Relaxed structures from a DFT study of one Sr atom on free-standing pristine monolayer 1H-MoTe2

They can include metastable forms and reference structures, such as a clean host or a free molecule. Learned potentials proposed many of the starting structures, and made any amorphous part.

A slab (Mo21SrTe42), relaxed in r2SCAN+rVV10:
64
Lattice="15.928 3.0653 0 -10.6187 12.2614 0 0 0 18" pbc="T T F"
Te 7.073 4.065 6.038
Te 10.597 4.079 6.032
Te 14.096 4.067 5.993
Te -5.317 7.147 6.04
Te 5.306 7.148 6.037
Te 8.835 7.143 6.036
Te 12.376 7.135 6.042
Te -1.771 7.151 6.035
Te 1.768 7.17 6.015
Te -3.532 10.215 6.044
Te 0.011 10.218 6.033
Te 3.553 10.221 6.04
Te 7.08 10.216 6.039
Te -5.255 13.259 5.991
Te -1.759 13.275 6.031
Te 1.772 13.282 6.043
Te 1.767 1.064 6.133
Te -0.006 4.087 6.05
Te 3.532 4.085 6.052
Te -7.086 10.236 6.08
Te 5.321 13.305 6.08
Mo -0.182 2.032 7.839
Mo 3.717 2.027 7.84
Mo 7.088 2.01 7.838
Mo -1.789 5.113 7.829
Mo 5.318 5.108 7.829
Mo 8.834 5.096 7.83
Mo 12.366 5.077 7.838
Mo 1.762 5.17 7.834
Mo -3.542 8.17 7.833
Mo 0.01 8.178 7.828
Mo 3.528 8.175 7.83
Mo 7.074 8.174 7.836
Mo 10.606 8.163 7.83
Mo -1.752 11.238 7.831
Mo 1.778 11.237 7.835
Mo 5.322 11.219 7.845
Mo 8.843 11.214 7.844
Mo -5.274 11.272 7.845
Mo -0.005 14.3 7.832
Mo 3.508 14.34 7.846
Mo -8.848 11.229 7.894
Te 1.767 1.143 9.553
Te -0.015 4.108 9.615
Te 3.541 4.107 9.614
Te 7.074 4.073 9.624
Te 10.59 4.079 9.632
Te -5.3 7.13 9.629
Te 5.302 7.144 9.623
Te 8.84 7.138 9.625
Te 12.375 7.142 9.62
Te -1.767 7.15 9.622
Te 1.766 7.174 9.645
Te -7.023 10.196 9.624
Te -3.51 10.209 9.627
Te 0.009 10.213 9.628
Te 3.537 10.203 9.631
Te 7.081 10.194 9.647
Te -1.755 13.273 9.634
Te 1.75 13.277 9.63
Te 5.257 13.267 9.627
Te 14.086 4.079 9.695
Te -5.245 13.269 9.697
Sr -8.84 11.377 12.009

A slab (Mo21SrTe42), relaxed in r2SCAN+rVV10:
64
Lattice="15.928 3.0653 0 -10.6187 12.2614 0 0 0 18" pbc="T T F"
Te 1.772 1.038 5.996
Te 5.318 1.031 5.962
Te -3.546 4.11 5.963
Te -0.005 4.096 5.977
Te 3.54 4.107 5.961
Te 7.077 4.098 5.957
Te 10.608 4.097 5.96
Te 14.152 4.102 5.996
Te -5.317 7.173 5.97
Te -1.774 7.164 5.969
Te 1.763 7.158 5.965
Te 5.308 7.166 5.96
Te 8.848 7.165 5.955
Te -7.079 10.232 5.975
Te -3.539 10.232 5.968
Te 0.004 10.227 5.971
Te 3.535 10.218 5.959
Te 7.079 10.223 5.955
Te -1.767 13.293 5.966
Te 1.767 13.292 5.976
Te 5.308 13.292 6.005
Mo -0.002 2.079 7.788
Mo 3.578 2.079 7.756
Mo 7.081 2.056 7.756
Mo 10.612 2.057 7.765
Mo -1.772 5.125 7.768
Mo 1.766 5.121 7.766
Mo 5.311 5.125 7.753
Mo 8.841 5.124 7.752
Mo 12.347 5.143 7.756
Mo -3.541 8.191 7.762
Mo -0.003 8.183 7.762
Mo 3.533 8.18 7.757
Mo 7.084 8.186 7.753
Mo 10.61 8.191 7.756
Mo -8.819 11.245 7.785
Mo -1.768 11.25 7.762
Mo 1.779 11.241 7.768
Mo 5.309 11.197 7.759
Mo 8.832 11.246 7.765
Mo -5.304 11.253 7.768
Mo 3.507 14.31 7.785
Te 1.81 1.059 9.545
Te 7.077 4.103 9.547
Te 14.115 4.124 9.545
Te 5.312 7.163 9.546
Te 8.845 7.163 9.549
Te 5.308 13.249 9.526
Te 5.332 1.039 9.558
Te -3.559 4.118 9.557
Te -0.002 4.124 9.573
Te 3.555 4.118 9.555
Te 10.591 4.105 9.555
Te -5.314 7.165 9.55
Te -1.775 7.171 9.558
Te 1.767 7.165 9.556
Te -7.057 10.216 9.573
Te -3.533 10.23 9.558
Te -0.001 10.223 9.555
Te 3.533 10.203 9.563
Te 7.082 10.204 9.563
Te -1.774 13.294 9.554
Te 1.743 13.28 9.572
Sr 5.309 15.306 12.045

A slab (Mo21SrTe42), relaxed in r2SCAN+rVV10:
64
Lattice="15.928 3.0653 0 -10.6187 12.2614 0 0 0 18" pbc="T T F"
Te 5.331 1.066 5.98
Te -3.542 4.114 5.988
Te -0.001 4.101 5.98
Te 7.078 4.134 5.989
Te 10.615 4.123 5.977
Te 14.154 4.107 5.995
Te 3.55 4.151 5.96
Te -5.322 7.191 5.986
Te -1.779 7.182 5.987
Te 1.76 7.17 5.987
Te 5.31 7.198 5.973
Te 8.845 7.193 5.984
Te 0.005 10.246 5.976
Te 3.532 10.236 5.986
Te -3.524 10.25 5.974
Te 7.068 10.256 5.997
Te -1.773 13.313 5.984
Te 1.758 13.318 5.996
Te 5.266 13.286 5.98
Te 1.806 1.018 6.079
Te -7.087 10.278 6.052
Mo -0.037 2.088 7.793
Mo 7.091 2.089 7.781
Mo 10.6 2.086 7.778
Mo 3.635 2.174 7.79
Mo -1.765 5.136 7.779
Mo 1.77 5.12 7.78
Mo 8.856 5.149 7.778
Mo 12.378 5.132 7.783
Mo 5.301 5.175 7.778
Mo -3.55 8.216 7.781
Mo -0.005 8.208 7.776
Mo 3.534 8.191 7.778
Mo 7.07 8.209 7.783
Mo 10.617 8.209 7.779
Mo -8.965 11.167 7.838
Mo 8.842 11.246 7.795
Mo -5.223 11.304 7.794
Mo -1.757 11.257 7.779
Mo 1.768 11.262 7.782
Mo 5.283 11.253 7.796
Mo 3.525 14.33 7.799
Te 1.809 1.085 9.51
Te -7.027 10.245 9.543
Te 5.348 1.078 9.603
Te -3.542 4.118 9.571
Te -0.006 4.125 9.586
Te 7.081 4.138 9.566
Te 10.608 4.123 9.58
Te 14.14 4.121 9.594
Te 3.556 4.173 9.605
Te -5.303 7.173 9.583
Te -1.775 7.184 9.568
Te 1.757 7.172 9.567
Te 5.308 7.196 9.584
Te 8.848 7.187 9.572
Te -3.5 10.244 9.593
Te 0.004 10.241 9.58
Te 3.513 10.215 9.582
Te 7.069 10.236 9.591
Te 5.2 13.248 9.638
Te -1.771 13.313 9.572
Te 1.729 13.311 9.575
Sr -8.815 11.318 12.04

A slab (Mo21SrTe42), relaxed in r2SCAN+rVV10:
64
Lattice="15.928 3.0653 0 -10.6187 12.2614 0 0 0 18" pbc="T T F"
Te 1.628 1.282 6.106
Te 3.512 4.266 6.091
Te -6.918 9.969 6.116
Te -3.403 10.136 6.102
Te 7.016 4.042 6.219
Te -0.044 4.201 6.151
Te -5.237 7.027 6.17
Te 8.825 7.115 6.245
Te 12.398 7.075 6.228
Te -1.754 7.153 6.202
Te 1.757 7.236 6.213
Te 5.291 7.187 6.24
Te -5.505 13.183 6.24
Te -1.828 13.261 6.224
Te 10.576 4.032 6.251
Te 14.109 3.994 6.278
Te 7.001 10.214 6.277
Te 0.053 10.266 6.265
Te 3.599 10.313 6.325
Te 1.826 13.296 6.33
Te 5.788 13.552 6.895
Mo -7.591 11.973 7.835
Mo 3.387 2.367 7.939
Mo -5.107 10.975 7.946
Mo 6.971 1.982 7.993
Mo -0.183 2.238 7.984
Mo -1.772 5.132 8.008
Mo 5.252 5.11 8.007
Mo 8.787 5.056 8.023
Mo 12.347 5.06 8.05
Mo 1.752 5.168 7.989
Mo 10.655 8.111 8.018
Mo -3.517 8.156 7.995
Mo -0.024 8.195 8.024
Mo 3.507 8.192 8.047
Mo 7.064 8.152 8.046
Mo 8.925 10.982 7.992
Mo -1.796 11.218 8.022
Mo 1.789 11.259 8.112
Mo -0.076 14.252 8.054
Mo 5.328 11.187 8.219
Mo 3.491 14.322 8.212
Te 1.604 1.14 9.631
Te -7.059 10.022 9.63
Te -5.559 13.158 9.634
Te 6.996 4.021 9.791
Te 10.551 4.048 9.83
Te -0.023 4.191 9.832
Te -5.231 7.055 9.828
Te -1.777 7.149 9.813
Te 5.288 7.14 9.821
Te 8.85 7.097 9.808
Te 12.398 7.121 9.818
Te 1.731 7.18 9.821
Te -0.023 10.222 9.841
Te -1.889 13.256 9.817
Te 14.109 4.147 9.884
Te 3.489 4.205 9.86
Te -3.477 10.139 9.869
Te 7.132 10.128 9.894
Te 3.501 10.162 9.929
Te 1.663 13.284 9.924
Te 5.081 13.152 10.242
Sr -8.624 11.371 11.909

A slab (Mo21SrTe42), relaxed in r2SCAN+rVV10:
64
Lattice="15.928 3.0653 0 -10.6187 12.2614 0 0 0 18" pbc="T T F"
Te 4.713 13.042 6.868
Te 3.556 4.274 7.079
Te -5.21 7.084 7.146
Te -3.324 10.104 7.089
Te 3.367 10.076 7.115
Te 5.303 1.035 7.24
Te 1.769 1.124 7.224
Te 14.121 4.016 7.229
Te -0.001 4.079 7.172
Te 7.062 4.132 7.212
Te 10.559 4.1 7.202
Te -1.757 7.07 7.19
Te 1.715 7.12 7.201
Te 12.389 7.097 7.208
Te 5.317 7.219 7.201
Te 8.824 7.218 7.215
Te -6.764 10.138 7.166
Te -0.022 10.157 7.175
Te 1.537 13.229 7.215
Te -1.852 13.265 7.174
Te 7.018 10.374 7.276
Mo 10.437 2.043 8.999
Mo -0.082 2.11 9
Mo 7.081 2.074 8.999
Mo 3.529 2.474 8.999
Mo -1.75 5.055 9
Mo 1.767 5.09 9
Mo 12.357 5.063 9
Mo 5.283 5.173 8.999
Mo 8.821 5.165 9
Mo -6.869 8.065 9
Mo -3.478 8.129 9
Mo -0.049 8.141 8.999
Mo 3.474 8.126 9
Mo 10.651 8.176 9
Mo 7.05 8.26 9
Mo -4.861 11.046 9
Mo 1.687 11.138 8.999
Mo 4.934 11.095 9
Mo -1.733 11.211 8.999
Mo -7.145 12.2 9
Sr 6.634 13.584 9.001
Mo 3.294 14.212 9
Te 7.018 10.374 10.724
Te 5.303 1.035 10.759
Te 1.769 1.125 10.776
Te 14.121 4.016 10.771
Te -0.001 4.079 10.827
Te 7.062 4.132 10.787
Te 10.559 4.1 10.797
Te -1.757 7.07 10.809
Te 1.715 7.12 10.798
Te 12.389 7.097 10.791
Te 5.317 7.219 10.798
Te 8.824 7.218 10.784
Te -6.764 10.138 10.834
Te -0.022 10.157 10.824
Te 1.537 13.229 10.784
Te -1.852 13.265 10.825
Te 3.556 4.274 10.92
Te -5.209 7.084 10.854
Te -3.324 10.104 10.91
Te 3.367 10.076 10.884
Te 4.712 13.041 11.132

A slab (Mo21SrTe42), relaxed in r2SCAN+rVV10:
64
Lattice="15.928 3.0653 0 -10.6187 12.2614 0 0 0 18" pbc="T T F"
Te 14.065 4.721 6.869
Te 0.017 4.341 7.103
Te 7.289 10.03 7.097
Te -6.999 10.18 7.125
Te -0.138 10.173 7.072
Te 5.218 1.046 7.208
Te 3.499 4.094 7.208
Te 7.07 4.066 7.217
Te 10.668 4.11 7.221
Te -3.594 4.303 7.213
Te 5.325 7.115 7.194
Te 8.884 7.089 7.19
Te -5.271 7.224 7.176
Te -1.786 7.246 7.184
Te 1.776 7.225 7.199
Te 3.558 10.213 7.248
Te -3.57 10.282 7.203
Te 5.555 13.033 7.16
Te 1.706 13.241 7.223
Te -1.818 13.287 7.196
Te 1.58 1.017 7.292
Mo 7.026 2.015 8.999
Mo 3.446 2.062 9
Mo 10.533 2.06 9
Mo -0.097 2.485 9
Mo 5.292 5.099 8.999
Mo 8.876 5.08 8.999
Mo 1.754 5.206 8.999
Mo -1.744 5.255 8.999
Mo 12.349 5.345 9
Mo 3.571 8.145 8.999
Mo 7.131 8.079 8.999
Mo -7.03 8.169 9
Mo -3.536 8.247 8.999
Mo -0.028 8.242 8.999
Mo 10.556 8.299 8.999
Mo 5.718 10.927 9
Mo -8.641 11.114 9
Mo 1.409 11.069 9
Mo -1.774 11.237 8.999
Mo -5.36 11.252 9
Mo 3.592 12.359 9
Sr 4.016 15.063 9
Te 1.58 1.017 10.707
Te 5.219 1.046 10.791
Te 3.499 4.094 10.791
Te 7.07 4.066 10.782
Te 10.668 4.11 10.778
Te -3.594 4.303 10.786
Te 5.325 7.115 10.805
Te 8.884 7.089 10.809
Te -5.271 7.224 10.823
Te -1.786 7.246 10.814
Te 1.776 7.225 10.799
Te 3.558 10.213 10.751
Te -3.57 10.282 10.795
Te 5.555 13.032 10.84
Te 1.706 13.241 10.777
Te -1.818 13.287 10.803
Te 0.017 4.341 10.896
Te 7.289 10.03 10.902
Te -6.999 10.18 10.874
Te -0.139 10.173 10.927
Te 14.065 4.722 11.131

A slab (Mo21SrTe42), relaxed in r2SCAN+rVV10:
64
Lattice="15.928 3.0653 0 -10.6187 12.2614 0 0 0 18" pbc="T T F"
Te -0.836 3.058 5.725
Sr 14.116 3.835 7.584
Te 1.808 0.994 8.499
Te -0.015 4.02 8.505
Te 10.517 4.05 8.487
Te -5.274 7.115 8.55
Te 12.376 7.068 8.509
Te -0.119 10.157 8.487
Te 7.19 10.174 8.494
Te 5.269 1.015 8.556
Te 3.491 4.119 8.638
Te 7.004 4.105 8.564
Te 1.777 7.22 8.565
Te 5.271 7.234 8.577
Te -7.007 10.171 8.589
Te -3.56 10.182 8.551
Te -1.888 13.249 8.589
Te 1.594 13.342 8.601
Te 5.46 13.348 8.595
Te -1.774 7.05 8.654
Te 8.865 7.142 8.653
Te 3.535 10.453 8.721
Mo 3.513 1.994 10.374
Mo 0.271 2.127 10.398
Mo 6.976 2.053 10.366
Mo 10.413 2.116 10.387
Mo -1.782 4.89 10.371
Mo 8.81 5.026 10.374
Mo 1.672 5.193 10.384
Mo 5.3 5.187 10.372
Mo 12.066 5.156 10.4
Mo -3.585 8.166 10.373
Mo 0.021 8.202 10.372
Mo 7.05 8.227 10.377
Mo 10.712 8.194 10.387
Mo 3.517 8.261 10.382
Mo -5.267 11.232 10.374
Mo -1.812 11.163 10.373
Mo 1.41 11.23 10.389
Mo 5.656 11.249 10.395
Mo 8.895 11.16 10.382
Mo -8.678 11.304 10.397
Mo 3.53 12.856 10.452
Te 14.141 3.597 10.829
Te 3.495 4.119 12.11
Te -1.774 7.049 12.087
Te 8.861 7.134 12.107
Te 3.531 10.442 12.078
Te 5.274 1.019 12.184
Te 0.008 4.061 12.242
Te 7.004 4.101 12.174
Te -5.266 7.12 12.21
Te 12.38 7.076 12.245
Te 1.772 7.22 12.189
Te 5.274 7.226 12.176
Te -6.988 10.171 12.176
Te -3.558 10.181 12.193
Te -1.904 13.247 12.155
Te 1.52 13.286 12.227
Te 5.529 13.292 12.241
Te 1.84 1.008 12.27
Te 10.488 4.053 12.273
Te -0.13 10.146 12.267
Te 7.197 10.16 12.275

A slab (Mo21SrTe42), relaxed in r2SCAN+rVV10:
64
Lattice="15.928 3.0653 0 -10.6187 12.2614 0 0 0 18" pbc="T T F"
Te -0.139 10.149 6.103
Te -6.956 10.206 6.147
Te 7.249 10.161 6.092
Te 1.476 13.275 6.118
Te 5.604 13.283 6.109
Te 5.236 1.061 6.23
Te 7.059 4.133 6.245
Te -5.23 7.13 6.217
Te 1.781 7.223 6.227
Te 5.304 7.237 6.221
Te 8.89 7.159 6.242
Te -3.546 10.213 6.204
Te 3.552 10.446 6.241
Te -1.918 13.289 6.165
Te 1.708 1.12 6.287
Te -0.018 4.049 6.329
Te 3.513 4.16 6.253
Te 10.661 4.164 6.288
Te -1.754 7.094 6.267
Te 12.445 7.07 6.322
Te 14.154 3.555 6.9
Mo 3.546 12.852 7.839
Mo 1.439 11.203 7.948
Mo 5.668 11.216 7.941
Mo 7.008 2.051 8.018
Mo 10.351 2.1 7.992
Mo 8.834 5.141 8.048
Mo 5.295 5.195 8.025
Mo -7.02 8.171 7.991
Mo -3.509 8.194 8.026
Mo -0.005 8.218 8.024
Mo 7.111 8.232 8.008
Mo 10.653 8.2 8.049
Mo 3.542 8.308 7.995
Mo -5.289 11.238 8.009
Mo -1.797 11.24 7.996
Mo -8.584 11.3 7.985
Mo 3.519 2.114 8.052
Mo -1.762 5.096 8.117
Mo 1.762 5.211 8.057
Mo 0.03 2.105 8.216
Mo 12.347 5.146 8.222
Te 3.557 10.505 9.636
Te 1.59 13.37 9.632
Te 5.497 13.375 9.633
Te 5.277 1.038 9.819
Te 7.031 4.121 9.811
Te 3.54 4.173 9.832
Te -5.266 7.182 9.821
Te -1.754 7.183 9.844
Te 8.85 7.183 9.823
Te 1.807 7.28 9.819
Te 5.296 7.265 9.792
Te -6.975 10.194 9.837
Te -3.539 10.236 9.815
Te -1.895 13.271 9.834
Te 1.842 1.043 9.88
Te 10.521 4.093 9.886
Te -3.567 4.166 9.938
Te 0.055 4.197 9.933
Te -0.101 10.213 9.871
Te 7.209 10.211 9.862
Te 14.16 4.367 10.247
Sr 3.541 14.059 11.908
